Relaxed crystal structures

Mn2P2O7 (C2/m), relaxed in r2SCAN+rVV10:
{"group": "C2/m", "cell": {"a": 6.615, "b": 8.525, "c": 4.531, "beta": 102.6}, "sites": [["Mn", "4g", 0, 0.3082, 0], ["P", "4i", 0.2176, 0, 0.4088], ["O", "2c", 0, 0, 0.5], ["O", "4i", 0.3745, 0, 0.7091], ["O", "8j", 0.2269, 0.1484, 0.2247]]}

Mn2PN3 (Cmc21), relaxed in r2SCAN+rVV10:
{"group": "Cmc2_1", "cell": {"a": 9.493, "b": 5.642, "c": 4.874}, "sites": [["Mn", "8b", 0.1611, 0.857, 0.992], ["P", "4a", 0, 0.3487, -0.0076], ["N", "4a", 0, 0.3842, 0.3399], ["N", "8b", 0.1426, 0.7914, 0.4117]]}

ZnMnPN3 (Cc), relaxed in r2SCAN+rVV10:
{"group": "Cc", "cell": {"a": 9.471, "b": 5.543, "c": 4.891, "beta": 89.79}, "sites": [["Mn", "4a", 0.163, 0.8502, 0.992], ["Zn", "4a", 0.834, 0.845, 0.9998], ["P", "4a", -0.0036, 0.3443, 0.9892], ["N", "4a", -0.0083, 0.3827, 0.3362], ["N", "4a", 0.1426, 0.7887, 0.4089], ["N", "4a", 0.8576, 0.8067, 0.4056]]}

Mn2PO3N (Cm), relaxed in r2SCAN+rVV10:
{"group": "Cm", "cell": {"a": 7.178, "b": 6.852, "c": 5.014, "beta": 132.14}, "sites": [["Mn", "4b", 0.5, 0.2356, 0.5], ["P", "2a", 0.0082, 0, 0.0034], ["N", "2a", 0.2959, 0, 0.2112], ["O", "2a", 0.9384, 0, 0.2421], ["O", "4b", 0.872, 0.1846, 0.7561]]}

MgMnPN3 (Cc), relaxed in r2SCAN+rVV10:
{"group": "Cc", "cell": {"a": 9.689, "b": 5.646, "c": 4.774, "beta": 89.72}, "sites": [["Mn", "4a", 0.162, 0.85, 0.992], ["Mg", "4a", 0.8329, 0.8372, 0.9877], ["P", "4a", -0.0051, 0.3428, 1.001], ["N", "4a", -0.0057, 0.3872, 0.3525], ["N", "4a", 0.137, 0.7929, 0.422], ["N", "4a", 0.8564, 0.8032, 0.4265]]}

ZnMnPN3 (P21), relaxed in r2SCAN+rVV10:
{"group": "P2_1", "cell": {"a": 5.484, "b": 4.891, "c": 5.52, "beta": 119.83}, "sites": [["Mn", "2a", 0.3403, 0.992, 0.006], ["Zn", "2a", 0.6749, 1.0002, 0.6755], ["P", "2a", 0.0089, 0.99, 0.3452], ["N", "2a", 0.0079, 0.3362, 0.3891], ["N", "2a", 0.2697, 0.4112, 0.9453], ["N", "2a", 0.7031, 0.4079, 0.6472]]}

BeMnPN3 (Cc), relaxed in r2SCAN+rVV10:
{"group": "Cc", "cell": {"a": 9.046, "b": 5.235, "c": 4.69, "beta": 90}, "sites": [["Mn", "4a", 0.165, 0.8435, 0.985], ["Be", "4a", 0.8309, 0.8537, 1.0082], ["P", "4a", 0.989, 0.3372, 0.9894], ["N", "4a", 0.9666, 0.3689, 0.3471], ["N", "4a", 0.1547, 0.7652, 0.425], ["N", "4a", 0.8603, 0.8469, 0.3713]]}

CoMnPN3 (Cc), relaxed in r2SCAN+rVV10:
{"group": "Cc", "cell": {"a": 9.385, "b": 5.494, "c": 4.875, "beta": 89.97}, "sites": [["Mn", "4a", 0.162, 0.8514, 0.992], ["Co", "4a", 0.8348, 0.8503, 0.9969], ["P", "4a", 0.9959, 0.3454, 0.9914], ["N", "4a", 0.9913, 0.3794, 0.3394], ["N", "4a", 0.1426, 0.7894, 0.4095], ["N", "4a", 0.8551, 0.8051, 0.4036]]}

CoMnPN3 (P21), relaxed in r2SCAN+rVV10:
{"group": "P2_1", "cell": {"a": 5.441, "b": 4.881, "c": 5.519, "beta": 120.96}, "sites": [["Mn", "2a", 0.3258, 0.992, 0.0211], ["Co", "2a", 0.6775, 0.9987, 0.686], ["P", "2a", 0.0031, 0.9906, 0.3476], ["N", "2a", 0.0106, 0.3379, 0.386], ["N", "2a", 0.2841, 0.4127, 0.9472], ["N", "2a", 0.7054, 0.3999, 0.6404]]}

CoMnPN3 (Cm), relaxed in r2SCAN+rVV10:
{"group": "Cm", "cell": {"a": 5.497, "b": 9.378, "c": 4.88, "beta": 90.74}, "sites": [["Mn", "4b", 0.853, 0.1641, 0.992], ["Co", "4b", 0.1473, 0.1619, 0.4901], ["P", "2a", 0.3441, 0, 0.981], ["P", "2a", 0.6522, 0, 0.4863], ["N", "2a", 0.3755, 0, 0.3311], ["N", "2a", 0.6174, 0, 0.8314], ["N", "4b", 0.7965, 0.1447, 0.4046], ["N", "4b", 0.2032, 0.1432, 0.8923]]}

CoMnPN3 (Cc), relaxed in r2SCAN+rVV10:
{"group": "Cc", "cell": {"a": 5.331, "b": 9.505, "c": 5.035, "beta": 105.28}, "sites": [["Mn", "4a", 0, 0.4068, 0], ["Co", "4a", -0.0014, 0.749, -0.0024], ["P", "4a", 0.011, 0.0792, 0.01], ["N", "4a", 0.3248, 0.0822, 0.0984], ["N", "4a", 0.879, 0.2181, 0.098], ["N", "4a", 0.9055, 0.9388, 0.1623]]}

CoMnPN3 (Cc), relaxed in r2SCAN+rVV10:
{"group": "Cc", "cell": {"a": 5.445, "b": 9.416, "c": 5.073, "beta": 107.85}, "sites": [["Co", "4a", 0, 0.4111, 0], ["Mn", "4a", 1.0054, 0.7378, 1.004], ["P", "4a", 0.0125, 0.0772, 0.0102], ["N", "4a", 0.3246, 0.0741, 0.1045], ["N", "4a", 0.896, 0.2208, 0.0972], ["N", "4a", 0.9013, 0.9388, 0.1588]]}
